Relaxed point defects in Si9P4S12 (I-43m)

Each is one defect in a periodic cell, named by the atoms that it adds and removes. Nearby atoms may have rearranged, and its site needn't be the most stable one. Unless it was free, the lattice is the bulk crystal's, which may come from another functional.

Si in place of one S atom (P8S23Si19, charge -1, atomic moments summing to 0.3 μB), relaxed in r2SCAN:
50
Lattice="0 0 -10.548 0 10.548 0 10.548 0 0" pbc="T T T"
Si 10.51 5.252 -10.537
Si 10.529 8.05 -10.531
Si 5.249 10.507 -10.536
Si 8.048 10.528 -10.525
S 6.621 1.105 -9.367
S 9.384 3.853 -9.386
S 1.111 6.626 -9.375
S 3.848 9.379 -9.391
P 1.378 1.377 -9.2
S 4.122 4.125 -9.169
S 6.42 6.424 -9.149
P 9.142 9.14 -9.144
Si 10.542 10.541 -8.073
Si 5.267 5.27 -7.755
S 9.4 1.162 -6.723
P 6.657 3.886 -6.654
P 3.884 6.659 -6.651
S 1.162 9.406 -6.716
S 4.142 1.396 -6.445
S 1.399 4.144 -6.45
S 9.166 6.414 -6.437
S 6.415 9.164 -6.438
Si 5.272 0.005 -5.286
Si 5.268 2.789 -5.259
Si 0.006 5.268 -5.288
Si 2.789 5.267 -5.259
Si 7.764 5.282 -5.276
Si 5.285 7.762 -5.273
Si 0.115 0.123 -5.244
S 6.422 1.383 -4.124
S 9.165 4.113 -4.143
S 1.382 6.417 -4.121
S 4.121 9.164 -4.136
P 3.888 3.886 -3.859
P 6.702 6.698 -3.876
S 9.437 9.444 -3.94
Si 1.411 1.429 -3.817
Si 5.295 5.294 -2.805
Si 0.045 0.053 -2.522
P 9.111 1.342 -1.38
S 6.432 4.137 -1.389
S 4.137 6.432 -1.392
P 1.339 9.118 -1.387
S 3.875 1.08 -1.179
S 1.078 3.874 -1.179
S 9.364 6.647 -1.128
S 6.648 9.364 -1.126
Si 10.502 2.445 -0.026
Si 5.276 5.278 -0.003
Si 2.443 10.503 -0.03

S in place of one P atom (P15S49Si36, charge +1), relaxed in r2SCAN:
100
Lattice="-10.548 -10.548 0 -10.548 0 -10.548 0 -10.548 -10.548" pbc="T T T"
S -19.801 -19.809 -19.812
S -16.971 -16.97 -19.702
S -14.674 -14.673 -19.71
P -11.953 -11.959 -19.729
Si -10.611 -10.618 -18.582
Si -15.819 -15.818 -18.3
P -14.424 -17.213 -17.214
P -17.212 -14.425 -17.211
S -9.362 -11.672 -17.242
S -11.667 -9.368 -17.243
S -16.971 -19.702 -16.971
S -19.699 -16.973 -16.97
S -11.933 -14.674 -16.973
S -14.673 -11.935 -16.971
Si -15.817 -18.3 -15.821
Si -18.299 -15.819 -15.819
Si -13.337 -15.819 -15.82
Si -15.818 -13.337 -15.819
Si -10.513 -10.517 -15.822
Si -10.548 -5.277 -15.823
S -14.673 -19.711 -14.675
S -11.933 -16.972 -14.675
S -19.71 -14.676 -14.673
S -9.159 -14.677 -14.677
S -16.971 -11.932 -14.674
S -6.426 -11.937 -14.679
S -14.676 -9.159 -14.677
S -11.937 -6.428 -14.679
S -11.681 -11.682 -14.484
P -17.208 -17.21 -14.428
P -14.425 -14.427 -14.427
S -9.382 -9.384 -14.429
Si -15.817 -15.819 -13.337
Si -10.55 -10.551 -13.041
P -11.958 -19.722 -11.961
P -19.72 -11.961 -11.967
P -9.157 -11.955 -11.959
P -11.953 -9.161 -11.957
S -14.672 -16.973 -11.934
S -16.972 -14.676 -11.934
S -6.428 -14.678 -11.939
S -14.678 -6.427 -11.938
S -9.363 -17.24 -11.674
S -11.681 -14.48 -11.685
S -14.473 -11.687 -11.687
S -3.892 -11.701 -11.702
S -17.235 -9.369 -11.675
S -6.673 -9.4 -11.703
S -9.398 -6.679 -11.705
S -11.699 -3.897 -11.705
Si -10.613 -18.578 -10.62
Si -10.547 -13.038 -10.556
Si -18.574 -10.62 -10.623
Si -13.034 -10.554 -10.555
Si -8.075 -10.555 -10.559
Si -5.295 -10.553 -10.554
Si -2.517 -10.55 -10.551
Si -10.553 -8.078 -10.558
Si -10.549 -5.298 -10.557
Si -10.547 -2.521 -10.556
Si -10.512 -15.817 -10.519
Si -15.813 -10.52 -10.521
Si -5.278 -5.28 -10.546
S -11.664 -17.237 -9.368
S -9.38 -14.426 -9.388
S -17.234 -11.674 -9.373
S -6.674 -11.701 -9.404
S -14.424 -9.39 -9.386
S -3.897 -9.403 -9.4
S -11.698 -6.674 -9.405
S -9.396 -3.9 -9.407
S -14.676 -14.678 -9.159
P -11.948 -11.954 -9.166
P -9.161 -9.163 -9.166
S -6.426 -6.426 -9.157
Si -10.553 -10.555 -8.081
Si -5.277 -5.278 -7.755
S -9.4 -11.701 -6.678
S -11.702 -9.401 -6.682
P -3.879 -6.672 -6.672
P -6.67 -3.88 -6.671
S -11.937 -14.679 -6.427
S -14.677 -11.94 -6.428
S -6.427 -9.156 -6.425
S -9.155 -6.427 -6.427
Si -10.553 -10.551 -5.302
Si -5.278 -10.545 -5.278
Si -5.276 -7.755 -5.278
Si -10.544 -5.279 -5.279
Si -7.755 -5.277 -5.278
Si -2.795 -5.277 -5.276
Si -5.275 -2.796 -5.276
Si -5.274 -0.001 -5.276
S -11.702 -11.697 -3.901
S -9.401 -9.399 -3.904
P -6.668 -6.669 -3.882
P -3.88 -3.881 -3.881
Si -5.275 -5.275 -2.795
Si -10.549 -10.549 -2.524
Si -5.275 -5.274 -0.001

P in place of one S atom (P17S47Si36, charge -1), loosely relaxed in r2SCAN:
100
Lattice="-10.548 -10.548 0 -10.548 0 -10.548 0 -10.548 -10.548" pbc="T T T"
P -19.72 -19.719 -19.725
S -16.97 -16.969 -19.71
S -14.672 -14.673 -19.711
P -11.947 -11.949 -19.709
Si -10.558 -10.557 -18.602
Si -15.82 -15.821 -18.306
P -14.425 -17.213 -17.216
P -17.212 -14.425 -17.215
S -9.39 -11.68 -17.248
S -11.684 -9.39 -17.249
S -16.961 -19.693 -17
S -19.692 -16.96 -17.002
S -11.937 -14.663 -16.973
S -14.663 -11.938 -16.973
Si -15.828 -18.304 -15.828
Si -18.304 -15.828 -15.828
Si -13.338 -15.812 -15.826
Si -10.547 -15.809 -15.825
Si -15.812 -13.338 -15.826
Si -15.809 -10.548 -15.825
Si -5.304 -10.547 -15.831
Si -10.442 -10.439 -15.771
Si -10.547 -5.303 -15.832
S -14.694 -19.716 -14.677
S -11.935 -16.963 -14.679
S -19.716 -14.694 -14.677
S -9.159 -14.666 -14.677
S -16.963 -11.935 -14.68
S -6.458 -11.936 -14.694
S -14.665 -9.158 -14.678
S -11.937 -6.457 -14.695
S -11.663 -11.661 -14.471
P -17.213 -17.213 -14.428
P -14.42 -14.42 -14.428
P -9.26 -9.253 -14.411
Si -15.819 -15.818 -13.352
Si -10.484 -10.482 -13.113
P -11.958 -19.714 -11.952
P -19.712 -11.958 -11.953
P -9.186 -11.949 -11.951
S -14.676 -16.97 -11.944
S -16.972 -14.676 -11.944
S -6.424 -14.674 -11.94
P -11.95 -9.187 -11.948
S -14.673 -6.423 -11.941
S -9.422 -17.215 -11.709
S -11.707 -14.435 -11.69
S -14.435 -11.708 -11.688
S -3.899 -11.704 -11.696
S -17.213 -9.423 -11.707
S -6.672 -9.417 -11.701
S -9.417 -6.673 -11.701
S -11.702 -3.9 -11.695
Si -10.556 -18.629 -10.558
Si -18.63 -10.556 -10.558
Si -8.089 -10.581 -10.575
Si -10.582 -8.089 -10.574
Si -5.278 -5.277 -10.554
Si -10.569 -15.829 -10.547
Si -10.542 -13.028 -10.549
Si -15.829 -10.57 -10.545
Si -5.29 -10.55 -10.544
Si -2.489 -10.564 -10.547
Si -13.029 -10.542 -10.546
Si -10.549 -5.291 -10.543
Si -10.562 -2.489 -10.547
S -11.708 -17.232 -9.407
S -9.422 -14.46 -9.387
S -17.234 -11.708 -9.404
S -6.672 -11.697 -9.392
S -14.461 -9.425 -9.381
S -3.889 -9.411 -9.398
S -11.697 -6.671 -9.391
S -9.409 -3.889 -9.399
S -14.679 -14.679 -9.161
P -11.95 -11.951 -9.153
P -9.172 -9.172 -9.179
S -6.426 -6.424 -9.164
Si -10.556 -10.557 -8.079
Si -5.279 -5.278 -7.754
S -9.402 -11.702 -6.667
S -11.701 -9.404 -6.668
P -3.879 -6.674 -6.676
P -6.674 -3.879 -6.674
S -11.937 -14.687 -6.422
S -14.688 -11.936 -6.421
S -6.42 -9.161 -6.421
S -9.16 -6.42 -6.422
Si -10.557 -10.557 -5.284
Si -5.269 -7.758 -5.275
Si -7.758 -5.27 -5.275
Si -2.79 -5.285 -5.273
Si -5.286 -2.789 -5.272
S -11.707 -11.706 -3.896
S -9.411 -9.411 -3.891
P -6.666 -6.666 -3.885
P -3.884 -3.884 -3.889
Si -5.273 -5.273 -2.794
Si -10.561 -10.561 -2.486
Si -5.274 -5.273 -0.004
